Relaxed structures: Fd-3m MgAl2O4(100) on P-4m2 InGaP2(001) [zincblende (100)]

1 cell of MgAl2O4(100) on 2 of InGaP2(001), with [01-1] along [110]; the film is strained by −1.1% and −1.1% in the plane and +1.3% along its normal. The learned potential PET-MAD placed the film on the substrate, for up to three pairs of terminations. DFT then relaxed up to 6 Å on each side of the interface, with the rest of the substrate held and the rest of the film rigid, and the same atoms of each slab alone.

The interface (18 Al, 8 Ga, 8 In, 9 Mg, 36 O and 16 P atoms), relaxed in r2SCAN+rVV10:
95
Lattice="3.9847 3.9847 0 -3.9847 3.9847 0 0 0 53.76" pbc="T T F"
Ga -1.991 5.976 6.515
P -1.991 3.791 6.602
P 1.992 4.178 6.601
In -0.001 3.982 8.242
In -0.001 7.968 8.24
P -0.002 1.989 9.801
P 0.003 5.975 9.801
Ga -1.992 1.992 11.098
Ga 1.992 1.992 11.098
P -1.992 3.985 12.404
P 1.992 3.985 12.404
In 0 0 13.952
In 0 3.985 13.952
P 0 1.992 15.5
P 0 5.977 15.5
Ga -1.992 1.992 16.807
Ga 1.992 1.992 16.807
P -1.992 3.985 18.113
P 1.992 3.985 18.113
In 0 0 19.662
In 0 3.985 19.662
P 0 1.992 21.21
P 0 5.977 21.21
Ga -1.992 1.992 22.516
Ga 1.992 1.992 22.516
P -1.994 3.972 23.82
P 1.976 3.998 23.81
In -0.018 0.048 25.341
In -0.006 4.038 25.375
P 0.26 2.046 26.9
P -0.131 6.003 26.966
Ga -1.919 2.049 27.643
O -2.153 3.76 28.437
Al 0.127 0.187 28.499
O 2.323 4.36 28.602
Mg -1.023 5.055 29.327
O 0.139 0.459 30.33
Al 2.139 4.342 30.443
O -1.612 2.157 30.58
O 2.061 2.379 30.572
O 0.25 4.186 30.595
Al 0.153 2.3 30.713
Mg -2.769 3.316 31.504
O 2.1 4.178 32.407
O 0.344 2.418 32.516
Al 2.229 2.318 32.553
Al 0.219 4.329 32.567
O -1.675 4.414 32.683
O 0.122 6.214 32.675
Mg -0.815 1.304 33.578
O 0.123 4.424 34.481
O -1.676 6.215 34.48
Al -1.773 4.323 34.605
Al 0.219 6.315 34.606
O -1.869 2.432 34.73
O -3.668 4.223 34.729
Mg 1.215 3.326 35.625
O -1.874 4.226 36.523
O 0.32 6.412 36.524
Al 0.218 0.338 36.647
Al -1.773 2.33 36.647
O 0.119 2.233 36.771
O 2.311 4.42 36.771
Mg -0.778 5.319 37.669
O 0.123 0.439 38.565
O -1.676 2.23 38.564
Al 0.219 2.331 38.689
Al 2.212 4.323 38.689
O 2.115 2.432 38.813
O 0.317 4.223 38.813
Mg -2.77 3.326 39.709
O 0.32 2.427 40.607
O 2.111 4.226 40.607
Al 2.212 2.33 40.73
Al 0.218 4.322 40.73
O -1.674 4.42 40.855
O 0.119 6.218 40.855
Mg -0.822 1.375 41.744
O -1.683 6.215 42.641
O 0.124 4.418 42.661
O -3.626 4.289 42.824
Al -1.744 4.322 42.77
Al 0.214 6.328 42.761
O -1.887 2.465 42.935
Mg 1.115 3.216 43.816
Al 0.198 0.426 44.631
O 0.226 6.501 44.605
O -1.924 4.262 44.889
O 2.335 4.319 44.883
O -0.044 2.189 45.012
Al -1.903 2.33 44.969
Mg -0.695 5.545 46.073
Al 1.933 4.111 46.625
O 1.285 5.675 46.704
O 2.34 2.655 47.269

The strained slab of Fd-3m MgAl2O4(100) alone (18 Al, 9 Mg and 36 O atoms), relaxed in r2SCAN+rVV10:
63
Lattice="3.9847 3.9847 0 -3.9847 3.9847 0 0 0 33.6" pbc="T T F"
O -2.12 4.458 7.194
O 2.827 3.418 7.764
Al -3.582 4.066 7.818
Mg -1.016 5.405 8.375
O -1.636 2.063 9.45
Al 2.201 4.191 9.491
O 0.214 0.46 9.574
O 0.267 4.174 9.591
Al 0.124 2.307 9.834
O 2.018 2.335 9.858
Mg -2.666 3.227 10.637
O 2.072 4.206 11.531
O 0.25 2.465 11.642
Al 2.193 2.324 11.703
Al 0.213 4.351 11.687
O -1.682 4.412 11.824
O 0.118 6.221 11.803
Mg -0.825 1.288 12.72
O 0.117 4.425 13.614
O -1.682 6.215 13.614
Al -1.778 4.324 13.739
Al 0.213 6.316 13.739
O -1.875 2.433 13.863
O -3.674 4.223 13.863
Mg 1.21 3.327 14.759
O -1.88 4.227 15.656
O 0.314 6.413 15.657
Al 0.213 0.338 15.78
Al -1.779 2.331 15.78
O 0.113 2.234 15.905
O 2.305 4.421 15.905
Mg -0.783 5.319 16.802
O 0.117 0.44 17.698
O -1.682 2.231 17.697
Al 0.213 2.331 17.823
Al 2.206 4.324 17.822
O 2.11 2.433 17.946
O 0.311 4.223 17.946
Mg -2.775 3.327 18.842
O 0.314 2.428 19.741
O 2.105 4.227 19.74
Al 2.206 2.331 19.864
Al 0.213 4.323 19.864
O -1.679 4.421 19.988
O 0.113 6.219 19.988
Mg -0.828 1.375 20.877
O 0.118 4.419 21.794
O -1.688 6.216 21.774
Al -1.75 4.323 21.904
Al 0.208 6.328 21.894
O -3.632 4.29 21.957
O -1.893 2.465 22.068
Mg 1.109 3.217 22.949
O 0.22 6.502 23.739
Al 0.192 0.427 23.765
O -1.93 4.263 24.022
O 2.329 4.319 24.017
O -0.05 2.19 24.146
Al -1.909 2.331 24.103
Mg -0.7 5.546 25.206
Al 1.927 4.111 25.759
O 1.28 5.675 25.838
O 2.334 2.656 26.402

The interface (18 Al, 8 Ga, 8 In, 9 Mg, 36 O and 16 P atoms), relaxed in r2SCAN+rVV10:
95
Lattice="3.9847 3.9847 0 -3.9847 3.9847 0 0 0 53.76" pbc="T T F"
In -0.005 0.008 6.513
P -0.003 2.363 6.849
P -0.003 5.621 6.85
Ga 1.988 1.993 8.241
Ga 1.987 5.978 8.24
P -2.006 3.985 9.573
P 2.007 3.985 9.573
In 0 0 11.12
In 0 3.985 11.12
P 0 1.992 12.668
P 0 5.977 12.668
Ga -1.992 1.992 13.975
Ga 1.992 1.992 13.975
P -1.992 3.985 15.281
P 1.992 3.985 15.281
In 0 0 16.829
In 0 3.985 16.829
P 0 1.992 18.377
P 0 5.977 18.377
Ga -1.992 1.992 19.684
Ga 1.992 1.992 19.684
P -1.992 3.985 20.99
P 1.992 3.985 20.99
In 0 0 22.538
In 0 3.985 22.538
P -0.02 2.012 24.077
P -0.004 5.954 24.086
Ga 1.971 2.015 25.374
Ga -2 2.058 25.407
P 2.335 4.011 26.687
P -2.336 4.005 26.761
In 0.003 4.063 27.42
O -0.169 5.916 28.421
Al 2.162 2.395 28.532
O 0.398 2.291 28.616
Mg -3.004 3.212 29.306
Al 0.164 2.432 30.439
O 2.156 2.594 30.362
O 0.373 4.244 30.531
O 0.077 0.488 30.609
O -1.738 2.305 30.58
Al 2.138 4.416 30.733
Mg -0.754 5.413 31.496
O 0.11 2.305 32.41
O 2.327 4.538 32.529
Al 0.239 0.439 32.556
Al -1.766 2.46 32.572
O -1.862 4.341 32.677
O 0.323 6.52 32.689
Mg 1.182 3.408 33.587
O 0.323 0.355 34.485
O -1.862 2.549 34.486
Al -1.766 4.44 34.611
Al 0.227 6.432 34.61
O 2.316 2.347 34.734
O 0.13 4.542 34.734
Mg -0.77 1.451 35.63
O -1.665 4.537 36.529
O 0.125 6.336 36.528
Al 2.218 2.447 36.652
Al 0.226 4.44 36.652
O 0.326 2.545 36.776
O 2.118 4.343 36.776
Mg -2.763 3.443 37.674
O 2.122 2.549 38.569
O 0.323 4.339 38.569
Al 0.227 2.448 38.693
Al 2.218 4.44 38.694
O 0.13 0.557 38.818
O -1.669 2.347 38.818
Mg -0.77 5.436 39.714
O 0.125 2.351 40.611
O 2.319 4.537 40.612
Al 0.226 0.455 40.735
Al -1.767 2.447 40.735
O -1.866 4.343 40.86
O 0.326 6.529 40.859
Mg 1.177 3.484 41.749
O 0.317 0.355 42.645
O -1.861 2.543 42.666
O 2.358 2.414 42.828
Al -1.771 4.452 42.766
Al 0.255 6.432 42.775
O 0.112 4.574 42.94
Mg -0.87 1.341 43.821
Al 2.197 2.536 44.636
O -1.76 4.626 44.61
O 0.35 2.443 44.888
O 0.075 6.372 44.894
O 1.955 4.299 45.017
Al 0.096 4.44 44.974
Mg -2.68 3.67 46.078
Al -0.053 2.235 46.63
O -0.7 3.8 46.709
O 0.355 0.78 47.274
